Relaxed point defects in In4Sn3O12 (P-1)

Each is one defect in a periodic cell, named by the atoms that it adds and removes. Nearby atoms may have rearranged, and its site needn't be the most stable one. Unless it was free, the lattice is the bulk crystal's, which may come from another functional.

One interstitial Se atom (In24O72SeSn18, charge -2), loosely relaxed in r2SCAN:
115
Lattice="-7.188 6.1931 -0.0089 2.095 2.4184 -12.0969 -11.3366 -6.1998 -0.0057" pbc="T T T"
O -10.939 3.187 -11.771
O -4.646 3.472 -11.654
O -8.824 4.798 -11.678
O -2.579 5.01 -11.665
O -10.092 -2.893 -11.606
O -7.649 -2.042 -11.559
In -12.821 4.097 -11.511
In -6.671 4.166 -11.448
In -0.595 4.287 -11.445
O -6.559 1.925 -11.062
Se -8.808 0.32 -10.992
Sn -4.664 1.298 -11.034
Sn -5.809 7.494 -10.996
O -0.721 1.497 -10.903
O -13.098 1.692 -10.894
Sn -11.087 1.329 -10.768
O -4.472 -0.588 -10.222
O -5.493 5.65 -10.166
O -11.182 -0.551 -10.049
In -3.586 4.42 -9.897
In -9.807 4.46 -9.852
In -8.703 -1.903 -9.761
O -15.846 2.114 -9.585
O -3.492 2.124 -9.609
O -9.85 2.394 -9.368
O -7.505 3.822 -9.419
O -1.441 3.772 -9.378
O -6.417 -2.365 -9.299
Sn -7.754 1.791 -9.085
Sn -13.898 1.833 -8.986
Sn -1.535 1.802 -9.026
O -14.245 -0.159 -8.577
O -9.068 6.029 -8.601
O -5.845 1.321 -8.537
O 0.357 1.331 -8.501
O -7.987 -0.197 -8.358
O -12.039 1.363 -8.421
In -6.54 5.385 -8.294
In -11.776 -0.836 -8.15
In -5.573 -0.779 -8.217
O -9.871 -2.003 -7.957
O -4.664 4.177 -7.992
O -10.906 4.316 -7.875
In -9.624 -3.952 -7.194
In -4.461 2.244 -7.229
In -10.613 2.315 -7.205
O -2.273 2.016 -7.084
O -14.663 2.139 -7.107
O -8.433 2.157 -7.125
Sn -14.878 -0.735 -6.697
Sn -2.525 -0.629 -6.658
Sn -8.711 -0.689 -6.572
O -7.686 4.899 -6.58
O -5.352 6.344 -6.57
O -12.883 -1.4 -6.531
O -10.532 0.189 -6.475
O -4.343 0.243 -6.48
O -6.635 -1.348 -6.45
O -11.131 -3.991 -5.595
O -5.961 2.25 -5.571
O -8.828 -2.453 -5.521
O -12.135 2.244 -5.546
Sn -7.783 3.117 -5.455
O -3.632 3.701 -5.545
O -9.79 3.784 -5.527
Sn -6.779 -3.113 -5.417
Sn -1.621 3.042 -5.412
O -14.229 0.337 -5.099
O -7.999 0.385 -4.983
In -6.875 6.335 -4.964
In -5.834 0.162 -4.889
O -1.854 0.303 -4.946
In -12.043 0.181 -4.83
O -11.759 -1.815 -4.19
O -6.62 4.425 -4.161
O -5.578 -1.773 -4.107
In -10.926 3.249 -3.853
In -4.793 3.205 -3.86
In -9.925 -3.02 -3.822
O -16.852 1.023 -3.658
O -10.614 1.132 -3.574
O -4.458 1.085 -3.568
O -7.435 -3.619 -3.536
O -2.126 2.532 -3.474
O -8.357 2.625 -3.528
Sn -14.958 0.546 -3.181
Sn -8.697 0.661 -3.081
Sn -2.565 0.582 -3.024
O -15.075 -1.492 -2.796
O -8.82 -1.381 -2.82
O -13.024 0.369 -2.703
O -9.998 4.775 -2.645
O -0.636 0.187 -2.407
O -6.765 0.258 -2.441
In -12.772 -1.96 -2.283
In -6.611 -1.992 -2.272
In -7.625 4.194 -2.226
O -5.774 2.995 -1.952
O -10.795 -3.32 -1.891
O -11.965 2.986 -1.948
O -11.313 -0.789 -1.343
O -15.676 0.624 -1.29
Sn -11.615 1.131 -1.278
O -3.393 0.889 -1.154
O -9.433 1.025 -1.232
Sn -10.605 -5.181 -1.105
Sn -5.442 1.168 -1.132
In -9.498 -1.632 -0.836
In -15.787 -1.715 -0.698
In -10.685 4.309 -0.613
O -7.594 -2.535 -0.496
O -13.719 -2.291 -0.452
O -5.379 -0.932 -0.486
O -8.613 3.742 -0.441
O -6.423 5.213 -0.449

One interstitial Se atom (In24O72SeSn18), loosely relaxed in r2SCAN:
115
Lattice="-7.188 6.1931 -0.0089 2.095 2.4184 -12.0969 -11.3366 -6.1998 -0.0057" pbc="T T T"
O -4.868 3.329 -11.653
O -10.028 -2.907 -11.587
O -7.77 -1.419 -11.567
O -2.644 4.845 -11.642
O -8.821 4.881 -11.616
O -10.992 3.337 -11.545
In -12.893 4.183 -11.454
In -6.742 4.249 -11.482
In -0.56 4.209 -11.464
Sn -4.763 1.302 -10.976
O -13.013 1.611 -10.973
Sn -10.915 1.309 -10.904
O -0.704 1.547 -10.934
O -6.849 1.567 -10.936
Sn -5.804 7.492 -10.942
O -10.571 -0.559 -10.168
O -5.461 5.642 -10.185
O -4.445 -0.527 -10.147
In -3.621 4.4 -9.861
In -8.749 -1.79 -9.794
In -9.789 4.436 -9.838
O -3.418 2.211 -9.688
O -15.782 2.195 -9.645
O -9.581 2.211 -9.58
O -6.407 -2.361 -9.389
O -7.428 3.846 -9.439
O -1.25 3.828 -9.445
Sn -13.831 1.82 -9.081
Sn -1.502 1.83 -9.051
Sn -7.635 1.839 -9.032
O -14.209 -0.154 -8.668
O -8.003 -0.142 -8.565
O -11.899 1.344 -8.637
O -5.728 1.372 -8.551
O 0.419 1.355 -8.571
O -9.034 6.055 -8.59
In -11.651 -0.804 -8.32
In -5.497 -0.777 -8.255
In -6.483 5.393 -8.295
O -10.813 4.231 -7.964
O -4.62 4.206 -7.957
O -9.8 -1.986 -7.931
In -10.529 2.283 -7.291
In -9.547 -3.946 -7.246
O -14.559 2.048 -7.182
In -4.424 2.271 -7.163
O -8.373 2.116 -7.113
O -2.247 2.093 -7.125
O -12.823 -1.323 -6.677
Sn -14.796 -0.641 -6.711
Sn -9.67 5.528 -6.681
O -6.633 -1.316 -6.551
Sn -8.644 -0.691 -6.64
O -10.462 0.216 -6.623
O -7.633 4.867 -6.605
O -5.305 6.386 -6.593
O -4.309 0.184 -6.521
O -12.112 2.356 -5.737
O -11.106 -3.972 -5.552
O -8.721 -2.542 -5.595
O -5.94 2.219 -5.578
Sn -13.959 3.059 -5.478
O -9.751 3.777 -5.546
O -3.607 3.779 -5.526
Sn -7.753 3.106 -5.434
Sn -1.625 3.075 -5.444
In -12 0.339 -5.109
O -1.818 0.295 -4.981
O -14.173 0.469 -5.037
In -6.865 6.275 -5.024
In -5.833 0.155 -4.884
O -8.012 0.299 -4.948
O -12.426 -1.546 -4.242
O -6.585 4.388 -4.174
O -5.676 -1.818 -4.12
In -9.673 -3.492 -3.865
In -10.972 3.336 -3.859
O -10.601 1.319 -3.769
In -4.753 3.201 -3.835
O -16.746 0.689 -3.658
O -4.415 1.081 -3.633
O -7.484 -3.66 -3.462
Se -10.56 -1.3 -3.48
O -2.093 2.503 -3.48
O -8.285 2.637 -3.497
Sn -14.833 0.47 -3.036
Sn -2.541 0.574 -3.044
Sn -8.714 0.74 -3.045
O -10.016 4.781 -2.664
O -15.058 -1.523 -2.643
O -6.746 0.301 -2.481
O -8.776 -1.275 -2.444
O -0.624 0.156 -2.377
O -12.977 0.214 -2.293
In -6.632 -1.981 -2.192
In -7.59 4.206 -2.221
In -12.797 -2.087 -2.15
O -12.01 2.957 -1.893
O -5.757 2.974 -1.912
O -10.905 -3.416 -1.829
O -15.75 0.8 -1.19
O -3.405 0.857 -1.173
O -9.632 0.994 -1.229
Sn -5.484 1.114 -1.092
Sn -10.651 -5.198 -0.991
Sn -11.684 1.125 -1.024
In -15.83 -1.851 -0.62
In -3.52 -1.833 -0.629
In -9.703 -1.943 -0.543
O -5.417 -0.918 -0.458
O -13.761 -2.477 -0.375
O -7.595 -2.509 -0.405
O -8.617 3.761 -0.449
O -6.388 5.221 -0.37
O -11.534 -0.926 -0.331

One interstitial Se atom (In24O72SeSn18, charge +2), loosely relaxed in r2SCAN:
115
Lattice="-7.188 6.1931 -0.0089 2.095 2.4184 -12.0969 -11.3366 -6.1998 -0.0057" pbc="T T T"
O -10.007 -2.398 -11.86
O -7.659 -1.514 -11.904
O -10.974 3.358 -11.764
O -8.808 4.899 -11.686
O -4.907 3.289 -11.581
O -2.757 4.919 -11.63
In -12.831 4.226 -11.542
In -6.763 4.246 -11.467
In -0.759 4.201 -11.474
Sn -10.95 1.368 -11.162
Se -9.24 -0.992 -11.046
Sn -4.779 1.276 -10.956
O -12.997 1.592 -10.964
O -0.538 1.784 -11.003
Sn -5.733 7.432 -10.998
O -6.906 1.372 -10.904
O -4.423 -0.579 -10.192
O -10.988 -0.49 -10.204
O -5.497 5.612 -10.165
O -15.662 2.091 -9.851
In -9.752 4.381 -9.9
O -9.634 2.128 -9.767
In -3.66 4.359 -9.828
O -3.4 2.156 -9.666
O -7.479 3.794 -9.456
O -6.243 -2.419 -9.416
O -1.341 3.845 -9.393
In -8.295 -2.14 -9.078
Sn -13.758 1.676 -9.082
Sn -7.697 1.798 -9.044
Sn -1.46 1.841 -9.039
O -14.264 -0.198 -8.558
O -5.748 1.342 -8.595
O 0.476 1.372 -8.579
O -8.956 6.038 -8.643
O -8.048 -0.137 -8.404
O -11.951 1.284 -8.388
In -6.551 5.384 -8.279
In -11.697 -0.837 -8.193
In -5.398 -0.78 -8.241
O -10.745 4.197 -7.99
O -4.695 4.175 -7.952
O -9.915 -2.01 -7.777
O -14.707 2.38 -7.344
In -4.417 2.238 -7.203
O -8.457 2.13 -7.149
O -2.221 2.078 -7.122
In -10.614 2.272 -7.139
In -9.68 -3.995 -7.047
Sn -14.879 -0.761 -6.664
Sn -9.634 5.511 -6.702
O -4.281 0.167 -6.569
O -7.658 4.844 -6.571
O -12.862 -1.359 -6.532
O -6.639 -1.314 -6.549
Sn -8.693 -0.606 -6.507
O -5.352 6.344 -6.491
O -10.509 0.207 -6.412
O -5.965 2.215 -5.617
O -11.127 -4.009 -5.487
O -8.766 -2.439 -5.487
O -12.149 2.24 -5.55
O -9.799 3.74 -5.53
O -3.635 3.702 -5.53
Sn -6.781 -3.114 -5.437
Sn -7.79 3.06 -5.436
Sn -1.623 3.062 -5.416
O -14.25 0.446 -5.114
In -5.812 0.139 -4.952
O -1.87 0.301 -4.991
In -12.052 0.172 -4.854
O -7.983 0.411 -4.932
In -6.905 6.303 -4.876
O -11.791 -1.795 -4.177
O -5.631 -1.785 -4.14
O -6.641 4.371 -4.149
In -9.933 -2.95 -3.83
In -10.95 3.24 -3.833
In -4.807 3.179 -3.841
O -4.505 1.069 -3.624
O -7.42 -3.635 -3.504
O -16.885 1.031 -3.483
O -10.676 1.089 -3.473
O -2.202 2.538 -3.505
O -8.428 2.592 -3.492
Sn -14.908 0.559 -3.135
Sn -2.629 0.584 -3.074
Sn -8.733 0.629 -3.024
O -15.164 -1.453 -2.784
O -8.942 -1.386 -2.741
O -10.014 4.779 -2.652
O -12.982 0.211 -2.596
O -0.688 0.192 -2.499
O -6.823 0.227 -2.392
In -12.818 -2.018 -2.299
In -6.626 -1.989 -2.254
In -7.686 4.189 -2.255
O -10.925 -3.212 -1.966
O -11.986 2.981 -1.939
O -5.825 2.974 -1.907
Sn -10.516 -5.141 -1.419
Sn -11.633 1.115 -1.253
O -15.636 0.67 -1.214
O -3.482 0.887 -1.197
O -9.539 0.783 -1.123
Sn -5.56 1.119 -1.066
In -15.884 -1.762 -0.702
In -9.635 -1.705 -0.742
In -3.52 -1.792 -0.616
O -11.585 -0.887 -0.635
O -13.823 -2.416 -0.524
O -7.594 -2.441 -0.476
O -6.488 5.356 -0.501
O -5.395 -0.901 -0.404
O -8.618 3.741 -0.439

One interstitial Se atom (In24O72SeSn18, charge +4), loosely relaxed in r2SCAN:
115
Lattice="-7.188 6.1931 -0.0089 2.095 2.4184 -12.0969 -11.3366 -6.1998 -0.0057" pbc="T T T"
O -9.96 -2.522 -11.953
Se -9.686 -0.77 -12.013
O -4.866 3.336 -11.652
O -2.691 4.785 -11.652
O -11.067 3.414 -11.557
O -8.815 4.88 -11.647
In -5.734 -1.81 -11.496
In -0.789 3.885 -11.497
O -7.909 -1.03 -11.428
In -6.758 4.192 -11.427
O -13.017 1.426 -10.997
O -0.521 1.728 -10.978
Sn -5.711 7.384 -11.007
Sn -4.726 1.372 -10.914
O -6.823 1.729 -10.881
Sn -10.989 1.535 -10.713
O -10.399 -0.469 -10.285
O -4.464 -0.492 -10.162
O -5.423 5.619 -10.147
O -15.731 2.219 -9.867
In -3.63 4.409 -9.827
In -9.753 4.511 -9.824
O -3.275 2.264 -9.743
In -8.458 -1.85 -9.563
O -9.531 2.304 -9.567
O -6.352 -2.408 -9.472
O -7.441 3.921 -9.375
O -1.135 3.875 -9.413
Sn -13.841 1.752 -9.096
Sn -7.597 1.908 -8.978
Sn -1.42 1.865 -8.979
O -11.839 1.325 -8.703
O -14.153 -0.182 -8.579
O -1.84 -0.089 -8.567
O -5.651 1.432 -8.599
O -7.903 -0.098 -8.512
O 0.493 1.357 -8.543
In -11.634 -0.828 -8.232
In -5.458 -0.743 -8.245
In -6.467 5.41 -8.218
O -10.819 4.222 -7.97
O -9.77 -1.987 -7.945
O -4.614 4.216 -7.92
O -14.611 2.129 -7.221
In -10.561 2.286 -7.195
In -9.6 -3.939 -7.096
O -8.395 2.084 -7.09
O -2.232 2.175 -7.128
In -4.407 2.28 -7.121
Sn -9.681 5.5 -6.677
O -6.634 -1.365 -6.584
Sn -14.821 -0.699 -6.638
Sn -8.633 -0.653 -6.636
O -10.48 0.188 -6.589
O -7.663 4.866 -6.555
O -12.802 -1.338 -6.539
O -4.312 0.191 -6.535
O -5.306 6.378 -6.476
O -12.143 2.194 -5.655
O -5.953 2.206 -5.573
O -11.106 -3.997 -5.496
O -8.784 -2.472 -5.539
Sn -13.956 3.061 -5.463
O -9.794 3.732 -5.537
O -3.611 3.754 -5.472
Sn -1.619 3.047 -5.395
Sn -7.772 3.081 -5.426
In -12 0.12 -4.966
O -14.185 0.33 -4.959
O -8.005 0.283 -4.971
O -1.888 0.359 -5.026
In -5.844 0.105 -4.942
In -6.906 6.287 -4.933
O -11.828 -1.823 -4.108
O -5.638 -1.843 -4.149
O -6.628 4.365 -4.132
In -10.982 3.162 -3.866
In -9.94 -2.979 -3.832
In -4.802 3.165 -3.825
O -10.713 1.04 -3.595
O -7.462 -3.628 -3.51
O -16.883 0.974 -3.489
O -4.577 1.016 -3.55
O -8.417 2.51 -3.529
O -2.288 2.505 -3.494
Sn -2.671 0.504 -3.117
Sn -8.808 0.561 -3.106
Sn -14.894 0.602 -3.042
O -9.075 -1.433 -2.707
O -10.019 4.679 -2.707
O -15.195 -1.422 -2.605
O -0.733 0.078 -2.569
In -13.019 -1.982 -2.354
O -6.919 0.137 -2.408
O -13.028 0.188 -2.353
In -7.726 4.08 -2.275
In -6.638 -2.037 -2.235
O -10.97 -3.373 -1.869
O -12.021 2.916 -1.925
O -5.828 2.905 -1.913
Sn -10.541 -5.348 -1.55
O -3.5 0.672 -1.226
O -9.632 0.78 -1.165
Sn -5.58 1.026 -1.155
O -15.745 0.941 -1.126
Sn -11.726 1.119 -1.056
In -3.529 -1.831 -0.66
In -15.886 -1.974 -0.614
In -9.569 -1.424 -0.645
O -13.735 -2.793 -0.53
O -6.451 5.257 -0.517
O -7.667 -2.363 -0.433
O -5.421 -0.969 -0.427
O -8.634 3.702 -0.427
O -11.641 -0.884 -0.324

One interstitial Se atom (In24O72SeSn18, charge +6), relaxed in r2SCAN:
115
Lattice="-7.188 6.1931 -0.0089 2.095 2.4184 -12.0969 -11.3366 -6.1998 -0.0057" pbc="T T T"
Se -9.746 -0.692 -12.1
O -9.915 -2.464 -11.912
O -2.621 4.813 -11.661
O -8.806 4.911 -11.678
O -10.942 3.331 -11.624
O -4.829 3.361 -11.645
In -5.612 -1.844 -11.512
O -8.08 -0.846 -11.493
In -0.762 3.837 -11.479
In -6.739 4.187 -11.425
O -12.971 1.399 -11.025
O -0.517 1.71 -10.971
Sn -5.727 7.352 -10.96
Sn -4.676 1.376 -10.912
O -6.769 1.75 -10.878
Sn -10.981 1.548 -10.615
O -10.405 -0.465 -10.435
O -4.406 -0.513 -10.188
O -5.405 5.594 -10.133
O -15.714 2.221 -9.884
O -3.236 2.272 -9.76
In -3.602 4.411 -9.833
In -9.681 4.522 -9.82
O -6.354 -2.401 -9.563
In -8.481 -1.841 -9.642
O -9.498 2.306 -9.543
O -7.435 3.917 -9.374
O -1.108 3.871 -9.403
Sn -13.846 1.747 -9.11
Sn -7.559 1.901 -8.97
Sn -1.401 1.862 -8.97
O -11.834 1.311 -8.69
O -14.125 -0.187 -8.569
O -7.905 -0.106 -8.578
O -1.805 -0.087 -8.553
O -5.616 1.412 -8.609
O 0.53 1.351 -8.578
In -5.428 -0.755 -8.273
In -11.67 -0.845 -8.184
In -6.45 5.401 -8.2
O -9.776 -1.959 -7.997
O -10.8 4.219 -7.988
O -4.6 4.22 -7.916
O -14.589 2.129 -7.234
In -10.539 2.293 -7.186
In -9.585 -3.923 -7.13
O -8.367 2.024 -7.07
O -2.231 2.18 -7.139
In -4.404 2.284 -7.119
Sn -8.621 -0.623 -6.684
Sn -9.671 5.51 -6.677
O -6.627 -1.342 -6.631
Sn -14.833 -0.702 -6.612
O -10.484 0.19 -6.578
O -12.82 -1.337 -6.501
O -4.3 0.194 -6.533
O -7.654 4.866 -6.543
O -5.3 6.401 -6.451
O -12.139 2.195 -5.65
O -8.767 -2.461 -5.597
O -5.953 2.208 -5.562
O -9.785 3.733 -5.557
O -11.102 -3.986 -5.521
Sn -6.755 -3.097 -5.486
O -3.625 3.745 -5.461
Sn -1.63 3.024 -5.408
Sn -7.768 3.088 -5.425
In -12.002 0.125 -4.969
In -5.848 0.118 -4.974
O -8.021 0.225 -4.954
O -1.886 0.384 -5.024
O -14.187 0.274 -4.879
In -6.902 6.304 -4.914
O -5.652 -1.818 -4.177
O -11.811 -1.838 -4.102
O -6.638 4.377 -4.113
In -9.918 -2.952 -3.914
In -10.989 3.198 -3.901
In -4.824 3.156 -3.821
O -7.463 -3.609 -3.529
O -4.633 0.99 -3.487
O -10.78 1.054 -3.514
O -8.446 2.49 -3.541
O -2.346 2.509 -3.514
O -16.939 1.085 -3.419
Sn -8.849 0.542 -3.122
Sn -2.691 0.503 -3.121
Sn -14.928 0.649 -3.001
O -9.143 -1.467 -2.69
O -10.002 4.679 -2.727
O -0.751 0.097 -2.558
In -13.105 -1.956 -2.456
O -15.232 -1.395 -2.538
In -6.65 -2.007 -2.259
O -7.013 0.133 -2.334
In -7.758 4.073 -2.281
O -13.059 0.176 -2.23
O -12.035 3.005 -1.969
O -5.845 2.915 -1.906
O -11.181 -3.335 -1.668
Sn -10.606 -5.345 -1.485
O -3.483 0.651 -1.214
Sn -5.574 1.026 -1.178
O -9.735 0.692 -1.12
O -15.804 0.991 -1.084
Sn -11.712 1.246 -1.144
In -3.513 -1.784 -0.666
O -13.507 -2.954 -0.607
In -15.976 -1.954 -0.588
In -9.491 -1.435 -0.613
O -6.499 5.262 -0.484
O -7.632 -2.411 -0.432
O -5.424 -0.959 -0.446
O -8.634 3.684 -0.423
O -11.675 -1.338 -0.191

One interstitial Se atom (In24O72SeSn18, charge -1, atomic moments summing to 0.8 μB), relaxed in r2SCAN:
115
Lattice="-7.188 6.1931 -0.0089 2.095 2.4184 -12.0969 -11.3366 -6.1998 -0.0057" pbc="T T T"
O -10.965 3.2 -11.725
O -8.835 4.803 -11.687
O -2.603 4.955 -11.655
O -10.085 -2.903 -11.624
O -4.72 3.418 -11.637
O -7.689 -1.947 -11.543
In -12.844 4.124 -11.512
In -6.704 4.187 -11.453
In -0.586 4.273 -11.461
Se -8.876 0.382 -11.053
Sn -4.712 1.311 -11.013
O -6.68 1.85 -11.033
Sn -5.81 7.493 -10.997
O -0.719 1.505 -10.9
O -13.145 1.643 -10.905
Sn -11.137 1.351 -10.717
O -4.489 -0.576 -10.225
O -5.484 5.651 -10.171
O -10.923 -0.633 -10.061
In -3.604 4.415 -9.881
In -9.813 4.474 -9.857
In -8.699 -1.918 -9.735
O -15.847 2.112 -9.588
O -3.479 2.149 -9.623
O -9.785 2.404 -9.363
O -7.479 3.841 -9.418
O -1.399 3.803 -9.4
O -6.402 -2.383 -9.309
Sn -13.905 1.817 -8.991
Sn -7.736 1.821 -9.046
Sn -1.526 1.818 -9.024
O -14.221 -0.167 -8.574
O -11.977 1.33 -8.558
O -5.823 1.328 -8.554
O -9.079 6.041 -8.6
O 0.364 1.339 -8.499
O -8.006 -0.188 -8.416
In -6.528 5.397 -8.286
In -11.731 -0.867 -8.174
In -5.556 -0.782 -8.227
O -4.657 4.186 -7.978
O -9.84 -2.017 -7.933
O -10.905 4.299 -7.887
In -9.61 -3.963 -7.177
In -10.601 2.303 -7.221
In -4.451 2.253 -7.218
O -14.634 2.12 -7.108
O -8.416 2.133 -7.103
O -2.266 2.054 -7.095
Sn -14.861 -0.726 -6.685
Sn -2.519 -0.639 -6.659
Sn -8.694 -0.683 -6.586
O -7.681 4.896 -6.579
O -5.342 6.347 -6.561
O -12.858 -1.384 -6.537
O -6.641 -1.338 -6.477
O -10.524 0.191 -6.505
O -4.337 0.24 -6.496
O -11.129 -3.985 -5.586
O -12.127 2.237 -5.584
O -5.953 2.255 -5.572
O -8.809 -2.458 -5.53
O -3.622 3.716 -5.529
O -9.785 3.776 -5.536
Sn -6.769 -3.107 -5.418
Sn -7.774 3.12 -5.445
Sn -1.619 3.055 -5.404
O -14.219 0.335 -5.075
O -1.855 0.316 -4.956
O -7.995 0.387 -4.988
In -6.875 6.333 -4.956
In -5.828 0.166 -4.899
In -12.039 0.179 -4.838
O -11.767 -1.807 -4.17
O -6.618 4.422 -4.15
O -5.574 -1.777 -4.128
In -10.92 3.251 -3.859
In -9.934 -3.026 -3.847
In -4.786 3.204 -3.846
O -16.848 1.026 -3.656
O -10.63 1.13 -3.557
O -4.46 1.085 -3.575
O -7.416 -3.617 -3.53
O -2.138 2.542 -3.462
O -8.369 2.625 -3.524
Sn -14.96 0.559 -3.159
Sn -8.699 0.663 -3.086
Sn -2.57 0.585 -3.028
O -8.829 -1.381 -2.868
O -15.091 -1.48 -2.759
O -13.029 0.358 -2.666
O -9.995 4.776 -2.652
O -6.771 0.244 -2.44
O -0.638 0.198 -2.413
In -12.794 -1.956 -2.262
In -6.603 -1.99 -2.276
In -7.633 4.2 -2.224
O -10.792 -3.312 -1.898
O -11.965 2.997 -1.948
O -5.786 2.975 -1.937
O -11.343 -0.791 -1.279
O -15.697 0.677 -1.265
Sn -11.621 1.141 -1.272
O -3.407 0.867 -1.154
O -9.435 0.98 -1.223
Sn -10.617 -5.172 -1.097
Sn -5.465 1.142 -1.111
In -9.509 -1.661 -0.914
In -15.814 -1.754 -0.692
In -10.695 4.337 -0.618
O -7.616 -2.507 -0.497
O -5.399 -0.935 -0.465
O -6.426 5.218 -0.452
O -13.743 -2.32 -0.417
O -8.625 3.742 -0.441

One interstitial Se atom (In24O72SeSn18, charge +1, atomic moments summing to 0.8 μB), loosely relaxed in r2SCAN:
115
Lattice="-7.188 6.1931 -0.0089 2.095 2.4184 -12.0969 -11.3366 -6.1998 -0.0057" pbc="T T T"
O -4.861 3.321 -11.661
O -10.012 -2.89 -11.623
O -7.799 -1.393 -11.612
O -2.646 4.834 -11.631
O -8.82 4.87 -11.627
O -11.003 3.331 -11.541
In -12.901 4.191 -11.464
In -6.733 4.244 -11.478
In -0.559 4.189 -11.454
Sn -4.745 1.305 -10.979
O -13.029 1.609 -10.965
Sn -5.785 7.5 -10.965
Sn -10.93 1.305 -10.887
O -6.831 1.586 -10.928
O -0.683 1.569 -10.938
O -10.576 -0.564 -10.161
O -4.444 -0.529 -10.162
O -5.461 5.649 -10.186
In -8.752 -1.786 -9.813
In -9.787 4.436 -9.84
In -3.625 4.408 -9.847
O -3.413 2.217 -9.688
O -15.788 2.198 -9.65
O -9.585 2.213 -9.574
O -6.425 -2.349 -9.412
O -1.255 3.836 -9.433
O -7.434 3.853 -9.437
Sn -13.837 1.827 -9.072
Sn -7.632 1.845 -9.03
Sn -1.497 1.835 -9.049
O -14.22 -0.148 -8.638
O -7.999 -0.139 -8.589
O -11.906 1.34 -8.628
O 0.414 1.363 -8.552
O -9.033 6.057 -8.595
O -5.727 1.374 -8.549
In -11.644 -0.816 -8.312
In -5.491 -0.772 -8.275
In -6.501 5.41 -8.297
O -10.815 4.231 -7.965
O -9.78 -1.98 -7.931
O -4.639 4.207 -7.948
In -9.54 -3.935 -7.251
In -10.527 2.281 -7.294
O -14.548 2.078 -7.163
In -4.426 2.27 -7.163
O -8.372 2.08 -7.1
O -2.247 2.106 -7.127
Sn -14.829 -0.665 -6.704
Sn -8.627 -0.654 -6.659
Sn -9.67 5.529 -6.683
O -12.823 -1.322 -6.646
O -6.62 -1.297 -6.565
O -10.464 0.207 -6.628
O -7.641 4.865 -6.599
O -5.32 6.401 -6.578
O -4.302 0.19 -6.529
O -12.097 2.334 -5.694
O -8.708 -2.502 -5.582
O -5.943 2.222 -5.566
O -11.093 -3.942 -5.525
Sn -6.745 -3.088 -5.469
O -9.757 3.764 -5.549
O -3.61 3.769 -5.516
Sn -7.754 3.108 -5.44
Sn -1.633 3.059 -5.433
In -12.066 0.294 -5.188
O -1.819 0.322 -4.992
O -14.203 0.416 -5.027
In -6.868 6.287 -5.008
In -5.809 0.144 -4.901
O -7.985 0.278 -4.929
O -12.367 -1.572 -4.197
O -6.603 4.389 -4.162
O -5.631 -1.823 -4.119
In -9.638 -3.44 -3.908
In -10.924 3.247 -3.853
O -10.563 1.143 -3.823
In -4.766 3.193 -3.826
O -16.764 0.74 -3.636
O -4.43 1.073 -3.621
O -7.463 -3.653 -3.486
O -2.13 2.51 -3.475
O -8.359 2.649 -3.501
Se -10.59 -1.266 -3.381
Sn -2.557 0.566 -3.05
Sn -14.848 0.484 -3.031
Sn -8.64 0.737 -3.021
O -10.002 4.767 -2.675
O -15.095 -1.513 -2.624
O -8.802 -1.295 -2.454
O -6.732 0.26 -2.453
O -0.628 0.189 -2.397
O -13.002 0.202 -2.276
In -6.586 -2.011 -2.195
In -7.598 4.221 -2.225
In -12.898 -2.077 -2.14
O -10.885 -3.334 -1.914
O -11.959 2.909 -1.936
O -5.782 2.949 -1.911
O -15.754 0.851 -1.2
O -3.4 0.852 -1.173
O -9.623 0.976 -1.237
Sn -5.471 1.103 -1.077
Sn -10.646 -5.16 -1.045
Sn -11.686 1.096 -1.003
In -15.857 -1.873 -0.596
In -3.497 -1.839 -0.632
In -9.689 -1.905 -0.512
O -5.395 -0.944 -0.464
O -8.607 3.753 -0.452
O -13.782 -2.488 -0.351
O -7.586 -2.495 -0.42
O -6.393 5.243 -0.412
O -11.548 -0.943 -0.324
